Relaxed structures: P63mc InN(10-10) on Pm-3m SrTiO3(100)

3 cells of InN(10-10) on 4 of SrTiO3(100), with [0001] along [011]; the film is strained by +3.9% and −3.6% in the plane and −0.4% along its normal. The learned potential PET-MAD placed the film on the substrate, for up to three pairs of terminations. DFT then relaxed up to 6 Å on each side of the interface, with the rest of the substrate held and the rest of the film rigid, and the same atoms of each slab alone.

The strained slab of P63mc InN(10-10) alone (48 In and 48 N atoms), relaxed in r2SCAN+rVV10:
96
Lattice="3.902 3.902 0 -7.804 7.804 0 0 0 35.84" pbc="T T F"
N 0.9 2.317 6.785
N -1.701 4.918 6.785
N -4.302 7.519 6.785
In 2.343 3.758 6.998
In -0.259 6.359 6.998
In -2.86 8.961 6.998
In -0.797 3.22 7.665
N 1.585 5.602 7.733
In -3.398 5.822 7.665
N -1.016 8.203 7.733
In -6 8.423 7.666
N -3.617 10.805 7.733
N -0.392 3.627 9.809
In 1.13 5.148 9.841
N -2.993 6.229 9.809
In -1.472 7.75 9.841
N -5.595 8.83 9.809
In -4.073 10.351 9.841
In 0.498 1.917 10.769
N 2.87 4.287 10.77
In -2.103 4.518 10.769
N 0.268 6.889 10.77
In -4.704 7.119 10.769
N -2.333 9.49 10.77
In 2.437 3.858 12.844
In -0.164 6.459 12.844
In -2.766 9.06 12.844
N 0.91 2.331 12.855
N -1.691 4.933 12.855
N -4.292 7.534 12.855
In -0.814 3.207 13.834
N 1.56 5.583 13.823
In -3.415 5.809 13.834
N -1.041 8.184 13.823
In -6.017 8.41 13.834
N -3.642 10.786 13.823
N -0.39 3.632 15.909
In 1.137 5.158 15.898
N -2.992 6.233 15.909
In -1.465 7.76 15.898
N -5.593 8.835 15.909
In -4.066 10.361 15.898
In 0.487 1.907 16.888
N 2.861 4.282 16.877
In -2.115 4.508 16.888
N 0.26 6.884 16.877
In -4.716 7.109 16.888
N -2.341 9.485 16.877
N 0.91 2.331 18.963
In 2.437 3.858 18.952
N -1.691 4.933 18.963
In -0.164 6.459 18.952
N -4.292 7.534 18.963
In -2.766 9.06 18.952
In -0.814 3.207 19.942
N 1.56 5.583 19.931
In -3.415 5.809 19.942
N -1.041 8.184 19.931
In -6.017 8.41 19.942
N -3.642 10.786 19.931
N -0.39 3.632 22.016
In 1.137 5.158 22.005
N -2.992 6.233 22.016
In -1.465 7.76 22.005
N -5.593 8.835 22.016
In -4.066 10.361 22.005
In 0.487 1.907 22.995
N 2.861 4.282 22.985
In -2.115 4.508 22.995
N 0.26 6.884 22.985
In -4.716 7.109 22.995
N -2.341 9.485 22.985
N 0.92 2.336 25.071
In 2.45 3.867 25.068
N -1.681 4.938 25.071
In -0.152 6.469 25.068
N -4.283 7.539 25.071
In -2.753 9.07 25.068
In -0.82 3.197 25.991
N 1.56 5.578 26.035
In -3.421 5.799 25.991
N -1.041 8.18 26.035
In -6.022 8.4 25.991
N -3.642 10.781 26.035
N -0.362 3.65 28.111
N -2.964 6.252 28.111
N -5.565 8.853 28.111
In 1.156 5.173 28.175
In -1.445 7.774 28.175
In -4.046 10.376 28.175
In 0.393 1.803 28.825
In -2.208 4.405 28.825
In -4.81 7.006 28.825
N 2.857 4.272 29.061
N 0.255 6.873 29.061
N -2.346 9.475 29.061

The interface (48 In, 48 N, 60 O, 20 Sr and 20 Ti atoms), relaxed in r2SCAN+rVV10:
196
Lattice="3.902 3.902 0 -7.804 7.804 0 0 0 56" pbc="T T F"
O 0.046 1.98 6.933
O -1.913 3.937 6.927
O 1.989 3.937 6.927
O -3.856 5.881 6.933
O 0.046 5.881 6.933
O -5.815 7.839 6.927
O -1.913 7.839 6.927
O -3.856 9.783 6.933
Ti 1.89 1.905 7.021
Ti -2.012 5.806 7.021
Ti 1.89 5.806 7.021
Ti -2.012 9.708 7.021
Sr -0.035 3.886 8.761
Sr 3.867 3.886 8.761
Sr -3.937 7.787 8.761
Sr -0.035 7.787 8.761
O -1.932 1.957 8.861
O -5.834 5.859 8.861
O -1.932 5.859 8.861
O -5.834 9.761 8.861
Ti 1.908 1.948 10.829
O 0.022 1.952 10.812
O -1.923 3.902 10.812
O 1.979 3.902 10.812
Ti -1.994 5.85 10.829
Ti 1.908 5.85 10.829
O -3.88 5.854 10.812
O 0.022 5.854 10.812
O -5.825 7.804 10.812
O -1.923 7.804 10.812
O -3.88 9.756 10.812
Ti -1.994 9.752 10.829
Sr 0 0 12.751
O -1.951 1.951 12.751
O 1.951 1.951 12.751
Sr -3.902 3.902 12.751
Sr 0 3.902 12.751
O -5.853 5.853 12.751
O -1.951 5.853 12.751
Sr -3.902 7.804 12.751
Ti -1.951 1.951 14.702
O 0 1.951 14.702
Ti 1.951 1.951 14.702
O -1.951 3.902 14.702
O 1.951 3.902 14.702
Ti -5.853 5.853 14.702
O -3.902 5.853 14.702
Ti -1.951 5.853 14.702
O 0 5.853 14.702
O -5.853 7.804 14.702
O -1.951 7.804 14.702
O -3.902 9.755 14.702
Sr 0 0 16.653
O -1.951 1.951 16.653
O 1.951 1.951 16.653
Sr -3.902 3.902 16.653
Sr 0 3.902 16.653
O -5.853 5.853 16.653
O -1.951 5.853 16.653
Sr -3.902 7.804 16.653
Ti -1.951 1.951 18.604
O 0 1.951 18.604
Ti 1.951 1.951 18.604
O -1.951 3.902 18.604
O 1.951 3.902 18.604
Ti -5.853 5.853 18.604
O -3.902 5.853 18.604
Ti -1.951 5.853 18.604
O 0 5.853 18.604
O -5.853 7.804 18.604
O -1.951 7.804 18.604
O -3.902 9.755 18.604
Sr 0.001 0.001 20.494
O 1.989 1.988 20.513
Sr -3.903 3.902 20.518
Sr 0.006 3.923 20.53
O -1.914 5.888 20.544
Sr -3.881 7.811 20.531
O 1.89 5.824 20.567
O -1.982 9.695 20.566
O -0.006 1.942 22.38
O -1.955 3.872 22.436
O -3.932 5.834 22.431
O -5.849 7.796 22.382
Ti -1.913 1.988 22.482
Ti 1.962 1.968 22.535
O 1.954 3.921 22.543
Ti -5.82 5.895 22.48
O -3.881 9.767 22.542
Ti -1.962 5.847 22.616
O -1.957 7.826 22.65
O 0.024 5.857 22.654
Sr 0.03 0.032 24.166
Sr -0.028 7.786 24.276
Sr 0.095 3.894 24.385
O -2.149 5.66 24.391
Sr -3.915 7.903 24.383
O -5.956 9.651 24.35
O -1.667 2.025 24.617
O -5.776 6.131 24.616
In -1.306 1.515 26.731
In -6.285 6.494 26.73
N 1.172 3.858 26.751
N -3.942 8.972 26.751
N -1.195 6.604 26.958
In -3.696 4.103 27.499
N -7.239 8.365 27.459
In -5.69 9.914 27.523
In -0.389 4.804 27.827
In -2.995 7.411 27.825
N -1.852 3.234 27.89
N -4.565 5.947 27.888
In -7.619 7.985 29.634
N -5.247 10.357 29.695
N 0.018 5.181 29.928
N -2.619 7.818 29.926
In -2.325 2.758 29.968
In -5.043 5.475 29.967
N -0.586 1.864 30.792
In 0.918 3.421 30.794
N -3.256 4.545 30.787
In -1.723 6.077 30.82
N -5.935 7.213 30.792
In -4.379 8.718 30.793
In -1.083 1.514 32.871
N 1.292 3.89 32.882
In -3.684 4.116 32.871
N -1.309 6.491 32.882
In -6.286 6.717 32.871
N -3.91 9.093 32.882
N -1.96 3.24 33.85
In -0.432 4.766 33.861
N -4.561 5.841 33.85
In -3.034 7.367 33.861
N -7.162 8.443 33.85
In -5.635 9.969 33.861
In -2.384 2.815 35.925
N -0.009 5.191 35.936
In -4.985 5.417 35.925
N -2.61 7.792 35.936
In -7.586 8.018 35.925
N -5.211 10.393 35.936
N -0.659 1.939 36.904
In 0.868 3.465 36.915
N -3.26 4.541 36.904
In -1.733 6.067 36.915
N -5.862 7.142 36.904
In -4.334 8.668 36.915
In -1.083 1.514 38.978
N 1.292 3.89 38.99
In -3.684 4.116 38.978
N -1.309 6.491 38.99
In -6.286 6.717 38.978
N -3.91 9.093 38.99
N -1.96 3.24 39.958
In -0.432 4.766 39.969
N -4.561 5.841 39.958
In -3.034 7.367 39.969
N -7.162 8.443 39.958
In -5.635 9.969 39.969
In -2.384 2.815 42.032
N -0.009 5.191 42.043
In -4.985 5.417 42.032
N -2.61 7.792 42.043
In -7.586 8.018 42.032
N -5.211 10.393 42.043
N -0.659 1.939 43.011
In 0.868 3.465 43.022
N -3.26 4.541 43.011
In -1.733 6.067 43.022
N -5.862 7.142 43.011
In -4.334 8.668 43.022
In -1.07 1.524 45.095
N 1.302 3.895 45.098
In -3.672 4.125 45.095
N -1.3 6.496 45.098
In -6.273 6.727 45.095
N -3.901 9.098 45.098
In -0.438 4.756 46.018
In -3.039 7.357 46.018
In -5.64 9.959 46.018
N -1.96 3.235 46.062
N -4.561 5.836 46.062
N -7.163 8.438 46.062
N 0.019 5.209 48.138
N -2.582 7.811 48.138
N -5.183 10.412 48.138
In -2.364 2.83 48.202
In -4.965 5.431 48.202
In -7.567 8.033 48.202
In 0.775 3.362 48.852
In -1.827 5.963 48.852
In -4.428 8.565 48.852
N -0.664 1.929 49.088
N -3.265 4.53 49.088
N -5.866 7.132 49.088
